Relaxed surfaces of LiAgF6 (R-3)

Miller indices refer to the conventional cell with roughly a = 4.9 Å, c = 13.4 Å. A slab's termination, or an adsorbate's site, needn't be the most stable one. Unless it was free, the lattice is the bulk crystal's, which may come from another functional.

A (01-12) slab (3 Ag, 18 F and 3 Li atoms), relaxed in r2SCAN+rVV10:
24
Lattice="4.8451 0 0 0 5.2865 0 0 0 24.9625" pbc="T T F"
F 0.726 0.202 7.159
F 4.029 2.034 8.322
F 3.319 4.726 8.327
Ag 0.005 0.415 8.871
Li 2.489 3.087 9.027
F 1.541 1.388 9.396
F 0.816 4.073 9.398
F 4.116 0.644 10.616
F 3.234 3.268 10.789
F 0.908 2.531 11.874
F 1.634 5.113 11.913
Li 0 0.846 12.481
Ag 2.423 3.489 12.481
F 3.211 1.866 13.049
F 3.937 4.448 13.088
F 1.611 3.711 14.174
F 0.729 1.048 14.346
F 3.304 0.304 15.567
F 4.029 2.905 15.565
Li 2.356 3.892 15.936
Ag 4.84 1.277 16.092
F 1.526 2.252 16.636
F 0.816 4.945 16.64
F 4.119 1.49 17.804

A (0001) slab (6 Ag, 36 F and 6 Li atoms), relaxed in r2SCAN+rVV10:
48
Lattice="4.8451 0 0 0 8.3919 0 0 0 27.8575" pbc="T T F"
F 3.243 0.226 8.302
F 3.316 5.46 8.332
F 0.693 6.866 8.319
F 0.878 1.443 8.357
F 3.162 2.858 8.378
F 0.77 4.184 8.38
Li 0.009 8.349 9.31
Ag 2.425 1.51 9.423
Ag 4.83 5.503 9.424
F 1.624 0.083 10.455
F 4.005 1.414 10.496
F 1.527 5.601 10.549
F 4.048 6.948 10.453
F 1.642 2.768 10.596
F 4.08 4.211 10.587
Li 2.418 6.957 11.639
Li 0.001 2.823 11.718
F 0.75 1.335 12.817
F 3.209 2.859 12.846
F 0.882 4.187 12.833
F 3.186 5.542 12.84
F 0.778 7.077 12.809
F 3.307 8.369 12.824
Ag 0 0 13.929
Ag 2.423 4.196 13.929
F 1.538 0.023 15.034
F 4.067 1.315 15.048
F 1.659 2.85 15.018
F 3.963 4.205 15.025
F 1.636 5.533 15.011
F 4.095 7.057 15.041
Li 4.844 5.569 16.14
Li 2.427 1.435 16.218
F 3.318 2.791 17.308
F 0.765 4.181 17.27
F 3.204 5.624 17.261
F 0.797 1.444 17.404
F 0.84 6.978 17.361
F 3.221 8.309 17.402
Ag 0.015 2.889 18.433
Ag 2.42 6.882 18.435
Li 4.837 0.043 18.548
F 4.152 1.526 19.539
F 1.529 2.931 19.525
F 4.075 4.208 19.478
F 1.683 5.534 19.479
F 3.967 6.949 19.5
F 1.602 8.165 19.556

A (2-1-13) slab (10 Ag, 60 F and 10 Li atoms), relaxed in r2SCAN+rVV10:
80
Lattice="8.3919 0 0 -2.7973 10.1963 0 0 0 25.2995" pbc="T T F"
F 6.84 1.339 7.226
F 4.173 1.444 7.169
F 2.871 5.959 7.169
F 5.487 6.194 7.231
F 4.015 8.405 7.166
F 5.501 3.682 7.622
Li 4.424 9.897 8.175
Ag 4.085 6.857 8.266
Ag 5.485 1.987 8.385
F 5.55 0.17 9.095
F 0.198 0.277 9.238
F 1.292 5.232 9.318
F -1.343 5.338 9.301
F 2.678 7.596 9.328
F 2.806 0.203 9.379
F 4.155 5.33 9.364
F 5.302 7.825 9.392
F 6.839 2.517 9.619
F 4.144 2.572 9.581
Li 2.782 3.985 9.591
F -0.003 7.599 9.623
Li 1.381 9 9.623
F 1.459 2.536 9.707
Ag 1.443 0.835 10.539
Ag -0.029 5.912 10.496
F -1.426 9.32 11.341
F -0.058 4.234 11.366
F 5.495 4.151 11.422
Li 5.571 7.857 11.41
F 4.051 9.196 11.395
F 2.813 4.174 11.508
F 1.402 9.268 11.527
Li 6.972 2.825 11.59
F 0.064 1.429 11.684
F 1.31 6.527 11.718
F -1.368 6.573 11.658
F 5.606 1.336 11.753
F 2.719 1.409 11.798
F 4.187 6.48 11.835
Ag 4.196 4.769 12.65
Ag 2.797 9.868 12.65
F 4.205 3.059 13.465
F 5.673 8.129 13.502
F 2.786 8.202 13.546
F 1.368 2.966 13.641
F 7.082 3.012 13.581
F -0.064 8.109 13.615
Li 1.42 6.714 13.71
F 6.99 0.271 13.772
F 5.579 5.365 13.791
F 4.341 0.343 13.904
Li 2.82 1.682 13.89
F 0.058 5.304 13.934
F 2.897 5.388 13.878
F 1.426 0.219 13.959
Ag 0.029 3.627 14.803
Ag -1.443 8.704 14.761
F -1.459 7.003 15.593
Li 7.011 0.539 15.676
F 0.003 1.94 15.676
Li 5.61 5.554 15.708
F 1.553 7.022 15.68
F 4.248 6.967 15.718
F 3.09 1.714 15.908
F 4.237 4.209 15.935
F 5.586 9.336 15.92
F 5.714 1.943 15.972
F 1.343 4.201 15.999
F 7.1 4.307 15.981
F -0.198 9.261 16.062
F 2.842 9.369 16.204
Ag 2.907 7.552 16.915
Ag 4.307 2.682 17.033
Li 1.171 9.838 17.124
F 2.891 5.856 17.678
F 4.377 1.134 18.133
F 2.905 3.345 18.069
F 5.521 3.579 18.13
F 4.219 8.095 18.131
F 1.552 8.2 18.073

A (2-1-16) slab (7 Ag, 42 F and 7 Li atoms), relaxed in r2SCAN+rVV10:
56
Lattice="7.1709 0 0 -3.2736 7.7271 0 0 0 26.957" pbc="T T F"
F 4.729 5.199 7.094
F 3.822 7.682 7.237
F 2.371 5.718 8.232
Ag 4.154 6.324 8.471
F -1.232 6.952 8.67
F 1.002 1.968 8.842
F -0.041 4.379 8.809
Li 0.529 6.161 8.758
F 4.499 4.936 9.738
F 5.754 2.399 9.938
F 3.546 7.457 9.88
Ag 0.328 3.105 10.163
Li 3.946 3.188 10.313
F 2.067 3.836 10.357
F 3.298 1.298 10.49
F 1.034 6.573 10.525
F 0.691 1.826 11.504
F -0.345 4.287 11.506
F -1.395 7.005 11.575
Ag 3.605 0.005 11.847
Li -3.258 7.705 11.781
F 5.339 0.716 12.104
F 3.283 5.835 12.115
F 4.296 3.366 12.195
F 2.91 1.159 13.171
F 1.855 3.842 13.206
F 0.653 6.429 13.177
Li 0 4.557 13.478
Ag 3.585 4.557 13.478
F 0.363 0.228 13.786
F -0.653 2.685 13.78
F -1.855 5.272 13.751
F 3.888 3.279 14.842
F 2.875 5.748 14.762
F 5.106 0.671 14.853
Ag -0.332 1.382 15.11
Li 3.258 1.409 15.176
F 1.395 2.109 15.382
F 0.345 4.827 15.451
F -0.691 7.288 15.453
F -1.034 2.541 16.432
F -0.024 0.089 16.467
F -2.067 5.278 16.6
Li 3.225 5.926 16.644
Ag -0.328 6.009 16.794
F 1.417 6.715 17.019
F 3.625 1.657 17.077
F 2.672 4.178 17.219
F 0.041 4.735 18.148
F -1.002 7.146 18.115
Li -0.529 2.953 18.199
F 1.232 2.162 18.287
Ag 3.017 2.79 18.486
F 4.799 3.396 18.725
F 3.349 1.432 19.72
F 2.442 3.915 19.863

A (01-12) slab (5 Ag, 30 F and 5 Li atoms), relaxed in r2SCAN+rVV10 with the first 14 atoms held:
40
Lattice="4.8451 0 0 0 5.2865 0 0 0 32.0833" pbc="T T F"
F 3.207 1.855 13.022
F 3.961 4.433 13.049
F 1.669 3.714 14.202
F 0.754 1.045 14.321
F 3.306 0.325 15.474
F 4.06 2.904 15.501
Ag 0 1.269 16.042
Li 2.423 3.912 16.042
F 1.539 2.213 16.609
F 0.785 4.921 16.582
F 4.091 1.494 17.762
F 3.177 4.111 17.881
F 0.884 3.392 19.035
F 1.638 0.684 19.062
F 0.725 0.197 7.155
F 4.019 2.029 8.307
F 3.312 4.722 8.311
Ag 4.839 0.412 8.862
Li 2.474 3.083 9.015
F 1.525 1.387 9.398
F 0.804 4.073 9.399
F 4.096 0.642 10.603
F 3.203 3.265 10.775
F 0.892 2.543 11.901
F 1.638 5.119 11.932
Li 4.832 0.842 12.441
Ag 2.424 3.489 12.484
Li 0.013 1.696 19.642
Ag 2.421 4.336 19.599
F 3.207 2.705 20.151
F 3.953 5.282 20.183
F 1.642 4.56 21.309
F 0.749 1.896 21.481
F 3.32 1.151 22.685
F 4.041 3.752 22.684
Li 2.371 4.742 23.069
Ag 0.006 2.126 23.221
F 0.826 0.509 23.776
F 1.533 3.103 23.772
F 4.121 2.341 24.929
